Relaxed crystal structures

TiAu4ZnGa2 (P4/mmm), relaxed in r2SCAN:
{"group": "P4/mmm", "cell": {"a": 4.279, "c": 7.165}, "sites": [["Ti", "1a", 0, 0, 0], ["Zn", "1d", 0.5, 0.5, 0.5], ["Ga", "1c", 0.5, 0.5, 0], ["Ga", "1b", 0, 0, 0.5], ["Au", "4i", 0, 0.5, 0.2567]]}

VAu5Ga2 (Pmc21), relaxed in r2SCAN:
{"group": "Pmc2_1", "cell": {"a": 4.313, "b": 11.233, "c": 5.617}, "sites": [["V", "2a", 0, 0.225, 0], ["Au", "2a", 0, 0.0362, 0.3879], ["Au", "2a", 0, 0.2833, 0.4966], ["Au", "2a", 0, 0.4672, 0.8804], ["Au", "2b", 0.5, 0.1207, 0.7538], ["Au", "2b", 0.5, 0.3756, 0.2024], ["Ga", "2b", 0.5, 0.1353, 0.2357], ["Ga", "2b", 0.5, 0.3549, 0.7287]]}

NbAu5Ga2 (Pmc21), no spin, relaxed in r2SCAN:
{"group": "Pmc2_1", "cell": {"a": 4.207, "b": 11.399, "c": 5.792}, "sites": [["Nb", "2a", 0, 0.22, 0], ["Au", "2a", 0, 0.0462, 0.4344], ["Au", "2a", 0, 0.2976, 0.4703], ["Au", "2a", 0, 0.463, 0.8501], ["Au", "2b", 0.5, 0.0992, 0.771], ["Au", "2b", 0.5, 0.3871, 0.1773], ["Ga", "2b", 0.5, 0.1462, 0.2619], ["Ga", "2b", 0.5, 0.3286, 0.7374]]}

Au2BeGa2 (P-3m1), relaxed in r2SCAN:
{"group": "P-3m1", "cell": {"a": 4.246, "c": 5.256}, "sites": [["Be", "1a", 0, 0, 0], ["Au", "2d", "1/3", "2/3", 0.1622], ["Ga", "2d", "1/3", "2/3", 0.6495]]}

Au2BeGa2 (P3m1), relaxed in r2SCAN:
{"group": "P3m1", "cell": {"a": 4.231, "c": 5.408}, "sites": [["Ga", "1a", 0, 0, 0], ["Au", "1b", "1/3", "2/3", 0.2552], ["Au", "1c", "2/3", "1/3", 0.8461], ["Be", "1b", "1/3", "2/3", 0.702], ["Ga", "1c", "2/3", "1/3", 0.3918]]}

Au2GaAl (P21/m), relaxed in r2SCAN:
{"group": "P2_1/m", "cell": {"a": 6.094, "b": 3.645, "c": 6.301, "beta": 90.08}, "sites": [["Au", "2e", 0.0092, 0.25, 0.1816], ["Au", "2e", 0.5037, 0.25, 0.306], ["Ga", "2e", 0.1765, 0.25, 0.5769], ["Al", "2e", 0.6777, 0.25, 0.9251]]}

NbAu5Ga2 (Pbam), relaxed in r2SCAN:
{"group": "Pbam", "cell": {"a": 6.166, "b": 10.591, "c": 4.455}, "sites": [["Au", "2a", 0, 0, 0], ["Nb", "2c", 0, 0.5, 0], ["Au", "4g", 0.2933, 0.2536, 0], ["Au", "4h", 0.2603, 0.4125, 0.5], ["Ga", "4h", 0.3498, 0.1488, 0.5]]}
